Relaxed structures from a DFT study of Si substituting for Mo at the coincidence interface of tetragonal MoSi2(110) with TiN(001)

They can include metastable forms and reference structures, such as a clean host or a free molecule. Learned potentials proposed many of the starting structures, and made any amorphous part.

A periodic cell (Mo35N48Si73Ti48), relaxed in r2SCAN with the first 42 atoms held:
204
Lattice="9.0347 0 0 -2.2909 11.755 0 0 0 22.8702" pbc="T T T"
N 0.234 2.967 19.016
N 0.354 5.9 19.038
N 3.402 5.889 19.049
N 6.381 5.885 19.012
N 0.542 8.801 19.038
N 3.549 8.817 19.012
N 6.528 8.812 19.049
N 0.661 11.735 19.016
Ti 1.741 4.432 19.087
Ti 7.868 4.49 19.138
Ti 1.939 7.335 19.089
Ti -1.043 7.367 19.089
Ti 2.062 10.212 19.138
Ti -0.845 10.27 19.087
N 3.169 2.986 19.243
N 6.285 2.974 19.232
Ti 4.832 4.366 19.161
Ti 5.098 10.336 19.161
N -2.274 11.716 19.243
N 3.646 11.728 19.232
Ti 4.453 1.367 19.298
Ti 7.768 1.58 19.298
Ti 4.965 7.351 19.362
Ti 1.593 1.473 19.489
Mo 2.753 3.388 21.63
Mo -1.858 11.313 21.63
Si 2.808 0.728 21.701
Si 0.378 2.219 21.701
Mo 7.155 3.436 21.716
Si 0.463 4.779 21.66
Si 2.681 6.054 21.713
Si 7.207 6.079 21.724
Si 2.723 8.623 21.724
Si 7.25 8.648 21.713
Si 0.433 9.923 21.66
Mo 2.775 11.266 21.716
Si 7.232 0.849 21.844
Si 4.989 2.098 21.844
Si 4.942 4.861 21.774
Si 4.988 9.841 21.774
Mo 0.448 7.351 21.876
Mo 4.965 7.351 21.97
Si 1.559 0.206 1.061
Si 6.082 0.182 1.117
Mo 3.815 1.503 1.098
Mo 8.358 1.53 1.095
Si 1.583 2.825 1.058
Si 6.093 2.845 1.111
Si -0.716 4.137 1.063
Si 3.791 4.114 1.07
Mo 1.553 5.403 1.134
Si -0.699 6.744 1.115
Si 1.548 8.044 1.115
Mo -0.703 9.383 1.131
Si 1.567 10.645 1.071
Si 6.094 10.671 1.07
Mo 6.077 5.404 1.161
Si 3.797 6.742 1.162
Si 6.089 8.042 1.163
Mo 3.812 9.375 1.165
Si 2.692 0.902 3.376
Si 7.212 0.908 3.361
Si 0.419 2.207 3.363
Si 4.919 2.19 3.363
Mo 2.674 3.5 3.374
Mo 7.195 3.498 3.367
Si 0.42 4.819 3.356
Si 4.932 4.817 3.362
Si 2.643 6.108 3.385
Si 7.174 6.114 3.374
Mo 0.405 7.428 3.389
Mo 4.93 7.415 3.42
Si 2.671 8.742 3.381
Si 7.2 8.754 3.384
Si 0.387 10.043 3.369
Si 4.913 10.037 3.371
Mo -1.867 11.37 3.378
Mo 2.647 11.359 3.372
Si 1.54 0.281 5.64
Si 6.061 0.274 5.614
Mo 3.806 1.602 5.644
Mo 8.322 1.575 5.63
Si 1.525 2.885 5.649
Si 6.075 2.875 5.587
Si -0.739 4.165 5.569
Si 3.75 4.189 5.619
Mo 1.485 5.488 5.65
Si -0.737 6.829 5.625
Si 3.758 6.834 5.639
Si 1.491 8.124 5.638
Si 6.021 8.138 5.645
Mo -0.749 9.444 5.639
Mo 3.764 9.439 5.627
Si 1.52 10.742 5.625
Si 6.047 10.742 5.634
Mo 6.044 5.476 5.671
Si 2.661 0.991 7.939
Si 7.235 0.995 7.913
Si 4.856 2.276 7.909
Mo 2.608 3.568 7.91
Si 6.92 3.984 7.866
Si 0.353 4.906 7.94
Si 4.686 5.037 7.864
Si 2.542 6.239 7.93
Si 7.107 6.414 7.875
Mo 0.34 7.546 7.873
Mo 4.865 7.537 7.852
Si 2.609 8.833 7.892
Si 0.355 10.123 7.928
Si 4.873 10.128 7.864
Mo -1.863 11.429 7.926
Mo 2.624 11.47 7.865
Si 0.326 2.26 7.986
Si 7.156 8.884 7.974
Mo 6.016 5.554 9.891
Si 6.059 0.26 10.028
Mo 1.393 5.564 10.046
Mo 3.747 9.477 9.985
Si 6.097 3.054 10.097
Si 1.57 10.736 10.104
Si 5.983 10.757 10.089
Si 1.523 0.448 10.193
Mo 3.884 1.633 10.176
Si 1.48 2.988 10.236
Si 3.719 4.263 10.214
Si -0.777 6.915 10.217
Si 3.713 6.915 10.175
Si 5.98 8.133 10.201
Si 1.468 8.152 10.189
Mo 8.241 1.575 10.267
Mo -0.774 9.569 10.271
Si 8.142 4.406 10.78
Ti 3.43 5.765 12.536
Ti -2.193 11.703 12.513
Ti 0.668 11.688 12.463
N 4.587 1.39 12.654
N 7.69 1.43 12.657
Ti 6.128 2.736 12.739
N 7.889 4.367 12.657
Ti 6.413 5.843 12.713
Ti 3.548 8.645 12.699
N -0.856 10.144 12.652
Ti 3.667 11.555 12.698
Ti 0.274 2.866 12.771
Ti 3.178 2.9 12.754
Ti 0.496 5.886 12.787
N -1.045 7.254 12.811
N 2.019 7.285 12.831
Ti 0.605 8.772 12.824
Ti 6.58 8.783 12.775
N 2.12 10.204 12.826
N 5.195 10.246 12.81
N 1.621 1.401 12.869
N 4.824 4.293 12.863
N 1.823 4.363 12.901
N 4.999 7.276 12.858
Ti 7.628 1.392 14.836
N 6.401 5.815 14.831
N 3.574 8.777 14.845
N 6.579 8.779 14.847
N -2.277 11.709 14.848
N 0.724 11.706 14.842
Ti 1.608 1.41 14.871
Ti 4.606 1.395 14.887
N 0.202 2.884 14.853
N 3.213 2.881 14.891
N 6.226 2.878 14.86
Ti 1.816 4.375 14.917
Ti 4.82 4.362 14.889
Ti 7.829 4.366 14.855
N 0.389 5.834 14.855
N 3.406 5.824 14.872
Ti -1.051 7.284 14.879
Ti 1.998 7.297 14.911
Ti 4.998 7.289 14.853
N 0.556 8.777 14.851
Ti 5.144 10.249 14.874
Ti -0.866 10.27 14.896
Ti 2.17 10.268 14.865
N 3.742 11.713 14.86
Ti 0.002 -0.001 17.044
Ti 3.012 0.013 17.015
N 1.6 1.447 17.037
Ti 0.171 2.879 16.991
Ti 3.201 2.905 17.039
Ti 6.229 2.899 17.038
N 1.801 4.387 17.037
N 7.812 4.382 17.015
Ti 0.373 5.851 16.967
Ti 3.435 5.881 17.037
Ti 6.379 5.856 16.992
N -1.046 7.337 17.006
N 1.972 7.324 17.018
N 4.976 7.327 17.016
Ti 0.55 8.811 16.958
Ti 3.577 8.783 17.006
Ti 6.531 8.787 16.997
N -0.882 10.271 17
N 2.134 10.273 17.026
N 5.151 10.283 17.047
Ti 3.726 11.745 17.028
N 7.624 1.44 17.06
N 4.613 1.452 17.075
N 4.805 4.369 17.056

A slab (Mo35N48Si73Ti48), relaxed in r2SCAN with the first 42 atoms held:
204
Lattice="9.0347 0 0 -2.2909 11.755 0 0 0 33.37" pbc="T T F"
N 0.235 2.967 12.846
N 6.382 5.885 12.843
N 3.549 8.816 12.843
N 0.661 11.734 12.846
Ti 1.741 4.432 12.917
N 0.354 5.9 12.868
N 3.402 5.889 12.88
Ti 1.939 7.334 12.92
Ti -1.043 7.367 12.92
N 0.542 8.801 12.868
N 6.528 8.812 12.88
Ti -0.845 10.269 12.917
Ti 4.832 4.366 12.992
Ti 7.868 4.489 12.969
Ti 2.062 10.212 12.969
Ti 5.098 10.335 12.992
Ti 4.453 1.366 13.128
Ti 7.769 1.58 13.128
N 3.169 2.985 13.073
N 6.285 2.974 13.062
N -2.274 11.716 13.073
N 3.646 11.727 13.062
Ti 4.965 7.35 13.192
Ti 1.593 1.473 13.319
Si 2.808 0.728 15.532
Si 0.379 2.218 15.532
Mo 2.753 3.388 15.46
Mo 7.155 3.435 15.546
Si 0.463 4.778 15.491
Si 2.681 6.053 15.543
Si 7.25 8.648 15.543
Si 0.433 9.923 15.491
Mo -1.858 11.313 15.46
Mo 2.775 11.266 15.546
Si 4.943 4.86 15.604
Si 7.207 6.079 15.554
Si 2.724 8.622 15.554
Si 4.988 9.841 15.604
Si 7.232 0.849 15.675
Si 4.99 2.097 15.675
Mo 0.448 7.35 15.706
Mo 4.965 7.35 15.801
N 1.593 1.473 6.526
N 1.776 4.408 6.538
N 4.787 4.405 6.546
N 7.796 4.406 6.53
N -1.058 7.349 6.526
N 1.954 7.352 6.526
N 4.965 7.351 6.494
N -0.88 10.293 6.538
N 2.135 10.295 6.53
N 5.143 10.296 6.546
N 4.609 1.474 6.563
N 7.612 1.472 6.563
Ti 3.01 0.012 6.715
Ti 6.024 0.009 6.737
Ti 9.03 0.007 6.733
Ti 0.177 2.934 6.715
Ti 3.191 2.939 6.733
Ti 6.198 2.937 6.737
Ti 0.357 5.873 6.688
Ti 3.375 5.879 6.695
Ti 6.377 5.875 6.691
Ti 0.539 8.828 6.689
Ti 3.553 8.826 6.691
Ti 6.555 8.822 6.695
N -0.002 0.009 8.731
N 3.007 0.005 8.704
N 6.019 0.007 8.74
Ti 1.593 1.473 8.709
N 0.179 2.941 8.704
N 3.188 2.937 8.731
N 6.202 2.939 8.74
Ti 1.784 4.413 8.734
Ti 4.787 4.408 8.745
Ti 7.793 4.406 8.713
N 0.357 5.878 8.665
N 3.376 5.88 8.685
N 6.379 5.879 8.68
Ti 1.952 7.344 8.713
Ti -1.056 7.357 8.713
Ti 4.965 7.351 8.668
N 0.538 8.823 8.665
N 3.551 8.822 8.68
N 6.554 8.822 8.685
Ti -0.888 10.288 8.734
Ti 2.138 10.296 8.713
Ti 5.143 10.293 8.745
Ti 4.612 1.475 8.763
Ti 7.61 1.471 8.762
Ti 0.01 0.03 10.844
Ti 3.003 0.033 10.815
Ti 0.184 2.913 10.815
Ti 3.177 2.916 10.843
Ti 0.354 5.874 10.783
Ti 3.423 5.909 10.82
Ti 6.372 5.891 10.813
N 1.954 7.344 10.835
N -1.059 7.357 10.835
N 4.965 7.35 10.835
Ti 0.542 8.827 10.783
Ti 3.558 8.81 10.813
Ti 6.507 8.792 10.82
Ti 5.998 0.011 10.877
N 1.593 1.473 10.878
N 4.605 1.479 10.937
N 7.616 1.467 10.937
Ti 6.223 2.936 10.877
N 1.788 4.415 10.852
N 4.79 4.394 10.889
N 7.801 4.41 10.863
N -0.892 10.287 10.852
N 2.129 10.291 10.863
N 5.141 10.307 10.889
Si 6.106 0.143 17.829
Si 1.582 0.161 17.769
Mo 3.841 1.458 17.801
Mo 8.382 1.485 17.802
Si 1.606 2.78 17.768
Si 6.115 2.8 17.826
Si -0.694 4.094 17.773
Si 3.816 4.071 17.776
Mo 1.577 5.359 17.83
Si -0.675 6.699 17.821
Si 1.571 8.002 17.822
Mo -0.68 9.339 17.833
Si 1.589 10.604 17.779
Si 6.116 10.627 17.778
Mo 6.101 5.362 17.864
Si 3.82 6.7 17.866
Si 6.113 8.002 17.867
Mo 3.83 9.338 17.865
Si 2.732 0.82 20.085
Si 7.257 0.827 20.086
Si 0.458 2.12 20.083
Si 4.966 2.114 20.084
Mo 2.717 3.421 20.078
Mo 7.239 3.421 20.082
Si 0.461 4.737 20.062
Si 4.978 4.739 20.08
Si 2.693 6.031 20.078
Si 7.216 6.038 20.091
Mo 0.449 7.346 20.096
Mo 4.968 7.348 20.104
Si 2.714 8.663 20.093
Si 7.24 8.667 20.093
Si 0.435 9.959 20.079
Si 4.955 9.959 20.084
Mo -1.819 11.276 20.08
Mo 2.691 11.279 20.089
Si 1.588 0.158 22.349
Mo 8.373 1.475 22.346
Si 1.603 2.777 22.344
Si 6.119 2.779 22.349
Si -0.691 4.069 22.321
Si 3.84 4.073 22.345
Mo 1.582 5.386 22.345
Si 3.856 6.707 22.328
Mo 3.831 9.305 22.349
Si 6.109 0.16 22.352
Mo 3.849 1.482 22.356
Mo 6.1 5.386 22.354
Si -0.675 6.702 22.352
Si 1.564 8.001 22.351
Si 6.084 8 22.357
Mo -0.68 9.298 22.358
Si 1.581 10.621 22.352
Si 6.097 10.62 22.351
Si 0.443 4.726 24.518
Si 2.722 6.048 24.518
Si 2.752 0.817 24.63
Si 7.271 0.825 24.641
Si 0.465 2.109 24.631
Si 4.986 2.105 24.627
Mo 7.261 3.441 24.599
Mo 2.717 3.451 24.64
Si 4.998 4.734 24.639
Si 7.204 6.041 24.639
Mo 0.45 7.326 24.64
Mo 4.941 7.335 24.601
Si 2.704 8.668 24.632
Si 7.217 8.672 24.629
Si 0.417 9.96 24.632
Si 4.933 9.953 24.642
Mo -1.829 11.272 24.588
Mo 2.708 11.26 24.588
Si 1.584 5.387 26.622
Mo 3.905 1.435 26.757
Mo 8.425 1.498 26.781
Mo 6.101 5.387 26.792
Mo -0.737 9.341 26.759
Mo 3.779 9.278 26.782
Si 1.587 0.117 26.895
Si 6.123 0.113 26.893
Si 1.713 2.612 26.915
Si 6.177 2.746 26.91
Si 3.966 3.923 26.925
Si -0.749 4.043 26.899
Si 3.916 6.732 26.9
Si -0.798 6.851 26.925
Si 6.026 8.029 26.912
Si 1.456 8.165 26.915
Si 1.583 10.659 26.896
Si 6.081 10.664 26.894

A slab (Mo35N48Si73Ti48), relaxed in r2SCAN with the first 42 atoms held:
204
Lattice="9.0347 0 0 -2.2909 11.755 0 0 0 33.37" pbc="T T F"
N 0.235 2.967 12.846
N 6.382 5.885 12.843
N 3.549 8.816 12.843
N 0.661 11.734 12.846
Ti 1.741 4.432 12.917
N 0.354 5.9 12.868
N 3.402 5.889 12.88
Ti 1.939 7.334 12.92
Ti -1.043 7.367 12.92
N 0.542 8.801 12.868
N 6.528 8.812 12.88
Ti -0.845 10.269 12.917
Ti 4.832 4.366 12.992
Ti 7.868 4.489 12.969
Ti 2.062 10.212 12.969
Ti 5.098 10.335 12.992
Ti 4.453 1.366 13.128
Ti 7.769 1.58 13.128
N 3.169 2.985 13.073
N 6.285 2.974 13.062
N -2.274 11.716 13.073
N 3.646 11.727 13.062
Ti 4.965 7.35 13.192
Ti 1.593 1.473 13.319
Si 2.808 0.728 15.532
Si 0.379 2.218 15.532
Mo 2.753 3.388 15.46
Mo 7.155 3.435 15.546
Si 0.463 4.778 15.491
Si 2.681 6.053 15.543
Si 7.25 8.648 15.543
Si 0.433 9.923 15.491
Mo -1.858 11.313 15.46
Mo 2.775 11.266 15.546
Si 4.943 4.86 15.604
Si 7.207 6.079 15.554
Si 2.724 8.622 15.554
Si 4.988 9.841 15.604
Si 7.232 0.849 15.675
Si 4.99 2.097 15.675
Mo 0.448 7.35 15.706
Mo 4.965 7.35 15.801
Si 1.783 4.409 4.88
N -1.062 7.357 6.524
N 4.959 7.353 6.488
N -0.88 10.294 6.548
N 2.136 10.296 6.537
N 1.589 1.448 6.561
N 4.617 1.469 6.561
N 7.617 1.468 6.558
Ti 0.129 2.893 6.642
Ti 3.244 2.909 6.644
N 4.807 4.405 6.58
N 7.774 4.405 6.563
Ti 0.309 5.906 6.599
Ti 3.422 5.92 6.614
N 1.957 7.38 6.566
N 5.144 10.296 6.553
Ti 3.001 0.001 6.72
Ti 6.03 0.014 6.742
Ti 6.206 2.946 6.74
N 1.778 4.406 6.681
Ti 6.368 5.864 6.696
Ti 0.548 8.842 6.693
Ti 3.548 8.835 6.693
Ti 6.546 8.815 6.7
Ti -2.29 11.753 6.736
N 0.355 5.882 8.645
N 0.001 0.011 8.734
N 3.003 0.004 8.706
N 6.02 0.005 8.744
Ti 1.603 1.491 8.704
N 0.179 2.94 8.683
N 3.19 2.938 8.706
N 6.204 2.941 8.739
Ti 1.781 4.417 8.663
Ti 4.771 4.404 8.748
Ti 7.811 4.413 8.717
N 3.375 5.88 8.661
N 6.377 5.878 8.682
Ti 1.946 7.327 8.708
Ti -1.054 7.359 8.727
Ti 4.971 7.362 8.676
N 0.54 8.823 8.667
N 3.55 8.821 8.682
N 6.554 8.825 8.688
Ti -0.895 10.286 8.742
Ti 2.142 10.298 8.72
Ti 5.142 10.293 8.748
Ti 4.606 1.469 8.777
Ti 7.609 1.463 8.772
Ti 0.016 0.033 10.844
Ti 3.001 0.031 10.817
Ti 0.176 2.908 10.826
N 1.786 4.413 10.83
Ti 0.35 5.871 10.802
Ti 3.427 5.912 10.835
Ti 6.367 5.885 10.81
N 1.952 7.341 10.834
N 4.96 7.347 10.838
N -1.057 7.355 10.836
Ti 0.544 8.831 10.783
Ti 3.552 8.807 10.814
Ti 6.507 8.783 10.817
Ti 5.998 0.019 10.869
N 1.594 1.476 10.88
N 4.603 1.482 10.936
N 7.617 1.467 10.937
Ti 3.178 2.919 10.871
Ti 6.228 2.944 10.878
N 4.786 4.393 10.892
N 7.804 4.41 10.865
N -0.892 10.286 10.855
N 2.131 10.294 10.866
N 5.141 10.306 10.892
Si 6.106 0.144 17.828
Si 1.582 0.163 17.77
Mo 3.841 1.458 17.797
Mo 8.382 1.487 17.797
Si 1.606 2.783 17.771
Si 6.116 2.802 17.83
Si -0.691 4.096 17.779
Si 3.816 4.073 17.779
Mo 1.577 5.361 17.829
Si -0.675 6.698 17.823
Si 1.571 8.002 17.823
Mo -0.681 9.341 17.828
Si 1.587 10.605 17.779
Si 6.115 10.627 17.779
Mo 6.101 5.362 17.86
Si 3.818 6.699 17.87
Si 6.112 8 17.871
Mo 3.829 9.338 17.861
Si 2.731 0.822 20.085
Si 7.256 0.829 20.083
Si 0.457 2.125 20.082
Si 4.966 2.117 20.086
Mo 2.72 3.417 20.067
Mo 7.241 3.423 20.083
Si 0.465 4.74 20.081
Si 4.977 4.741 20.08
Si 2.69 6.03 20.096
Si 7.218 6.038 20.091
Mo 4.965 7.348 20.105
Mo 0.447 7.353 20.087
Si 2.715 8.661 20.093
Si 7.241 8.666 20.095
Si 0.435 9.959 20.079
Si 4.955 9.959 20.082
Mo -1.82 11.279 20.073
Mo 2.692 11.278 20.082
Si 1.59 0.16 22.345
Si 6.106 0.165 22.345
Mo 3.848 1.48 22.349
Mo 8.37 1.473 22.339
Si 1.595 2.788 22.338
Si 6.12 2.786 22.345
Si 3.832 4.083 22.339
Mo 1.582 5.387 22.334
Mo 6.1 5.387 22.345
Si -0.667 6.694 22.346
Si 1.573 7.993 22.345
Mo 3.836 9.31 22.343
Si 1.58 10.623 22.347
Si 6.1 10.619 22.345
Si -0.673 4.082 22.365
Si 3.838 6.697 22.372
Si 6.084 7.996 22.354
Mo -0.679 9.303 22.352
Si 2.747 0.824 24.634
Si 7.266 0.827 24.627
Si 0.451 2.109 24.613
Si 4.974 2.115 24.637
Mo 2.718 3.433 24.584
Mo 7.259 3.439 24.61
Si 4.989 4.743 24.612
Si 7.212 6.036 24.612
Mo 0.45 7.348 24.587
Mo 4.943 7.341 24.613
Si 2.718 8.672 24.614
Si 7.229 8.667 24.64
Si 0.422 9.957 24.636
Si 4.938 9.956 24.628
Mo -1.822 11.265 24.585
Mo 2.702 11.272 24.586
Si 0.5 4.759 24.676
Si 2.666 6.02 24.676
Si 6.09 0.151 26.85
Mo 3.85 1.501 26.781
Mo 8.381 1.456 26.777
Si 1.618 2.727 26.82
Si 3.851 4.079 26.81
Mo 6.101 5.39 26.762
Si -0.684 6.702 26.811
Si 1.55 8.054 26.822
Mo -0.681 9.28 26.783
Mo 3.823 9.326 26.778
Si 1.569 0.138 26.877
Si 6.155 2.815 26.9
Si -0.703 4.072 26.884
Si 3.87 6.708 26.885
Si 6.047 7.965 26.902
Si 1.6 10.645 26.878
Si 6.114 10.632 26.851
